Relaxed structures: Sc2N

In Sc2N, every Sc atom was replaced by Y or Lu. Each began in the structure of Sc2N, and the atoms and the lattice relaxed within its symmetry.

Sc2N (R-3m), relaxed in r2SCAN (our DFT code):
{"group": "R-3m", "cell": {"a": 3.22, "c": 15.996}, "sites": [["N", "3a", 0, 0, 0], ["Sc", "6c", 0, 0, 0.2572]]}

Sc2N (R-3m), relaxed in rVV10 (VASP):
{"group": "R-3m", "cell": {"a": 3.239, "c": 15.972}, "sites": [["N", "3a", 0, 0, 0], ["Sc", "6c", 0, 0, 0.256]]}

Sc2N (R-3m), relaxed in r2SCAN+SOC (our DFT code):
{"group": "R-3m", "cell": {"a": 3.22, "c": 15.995}, "sites": [["N", "3a", 0, 0, 0], ["Sc", "6c", 0, 0, 0.2572]]}

Sc2N (R-3m), relaxed in mBEEF (VASP):
{"group": "R-3m", "cell": {"a": 3.235, "c": 15.93}, "sites": [["N", "3a", 0, 0, 0], ["Sc", "6c", 0, 0, 0.2559]]}

Sc2N (R-3m), relaxed in HSEsol (our DFT code):
{"group": "R-3m", "cell": {"a": 3.187, "c": 15.852}, "sites": [["N", "3a", 0, 0, 0], ["Sc", "6c", 0, 0, 0.2572]]}

Sc2N (R-3m), relaxed in HSE06 (our DFT code):
{"group": "R-3m", "cell": {"a": 3.211, "c": 15.96}, "sites": [["N", "3a", 0, 0, 0], ["Sc", "6c", 0, 0, 0.2572]]}

Y2N (R-3m), relaxed in r2SCAN+SOC (our DFT code):
{"group": "R-3m", "cell": {"a": 3.51, "c": 17.691}, "sites": [["N", "3a", 0, 0, 0], ["Y", "6c", 0, 0, 0.258]]}

Y2N (R-3m), relaxed in mBEEF (VASP):
{"group": "R-3m", "cell": {"a": 3.517, "c": 17.705}, "sites": [["N", "3a", 0, 0, 0], ["Y", "6c", 0, 0, 0.2584]]}

Y2N (R-3m), relaxed in HSE06 (our DFT code):
{"group": "R-3m", "cell": {"a": 3.499, "c": 17.653}, "sites": [["N", "3a", 0, 0, 0], ["Y", "6c", 0, 0, 0.2582]]}

Lu2N (R-3m), relaxed in PBEsol (our DFT code):
{"group": "R-3m", "cell": {"a": 3.349, "c": 16.72}, "sites": [["Lu", "6c", 0, 0, 0.2558], ["N", "3a", 0, 0, 0]]}

Lu2N (R-3m), relaxed in r2SCAN+SOC (our DFT code):
{"group": "R-3m", "cell": {"a": 3.374, "c": 16.813}, "sites": [["Lu", "6c", 0, 0, 0.2558], ["N", "3a", 0, 0, 0]]}

Lu2N (R-3m), relaxed in mBEEF (VASP):
{"group": "R-3m", "cell": {"a": 3.388, "c": 16.788}, "sites": [["Lu", "6c", 0, 0, 0.2551], ["N", "3a", 0, 0, 0]]}

Lu2N (R-3m), relaxed in HSEsol (our DFT code):
{"group": "R-3m", "cell": {"a": 3.364, "c": 16.816}, "sites": [["Lu", "6c", 0, 0, 0.2562], ["N", "3a", 0, 0, 0]]}

Lu2N (R-3m), relaxed in HSE06 (our DFT code):
{"group": "R-3m", "cell": {"a": 3.397, "c": 16.956}, "sites": [["Lu", "6c", 0, 0, 0.2562], ["N", "3a", 0, 0, 0]]}

Lu2N (R-3m), held on the lattice of Sc2N, relaxed in r2SCAN (our DFT code):
{"group": "R-3m", "cell": {"a": 3.22, "c": 15.995}, "sites": [["Lu", "6c", 0, 0, 0.2526], ["N", "3a", 0, 0, 0]]}

Lu2N (R-3m), held on the lattice of Sc2N, relaxed in PBEsol (our DFT code):
{"group": "R-3m", "cell": {"a": 3.193, "c": 15.87}, "sites": [["Lu", "6c", 0, 0, 0.2523], ["N", "3a", 0, 0, 0]]}

Lu2N (R-3m), held on the lattice of Sc2N, relaxed in rVV10 (VASP):
{"group": "R-3m", "cell": {"a": 3.239, "c": 15.97}, "sites": [["Lu", "6c", 0, 0, 0.2512], ["N", "3a", 0, 0, 0]]}

Lu2N (R-3m), held on the lattice of Sc2N, relaxed in r2SCAN+SOC (our DFT code):
{"group": "R-3m", "cell": {"a": 3.22, "c": 15.995}, "sites": [["Lu", "6c", 0, 0, 0.2526], ["N", "3a", 0, 0, 0]]}

Lu2N (R-3m), held on the lattice of Sc2N, relaxed in mBEEF (VASP):
{"group": "R-3m", "cell": {"a": 3.236, "c": 15.93}, "sites": [["Lu", "6c", 0, 0, 0.2522], ["N", "3a", 0, 0, 0]]}

Lu2N (R-3m), held on the lattice of Sc2N, relaxed in HSE06 (our DFT code):
{"group": "R-3m", "cell": {"a": 3.211, "c": 15.962}, "sites": [["Lu", "6c", 0, 0, 0.2525], ["N", "3a", 0, 0, 0]]}
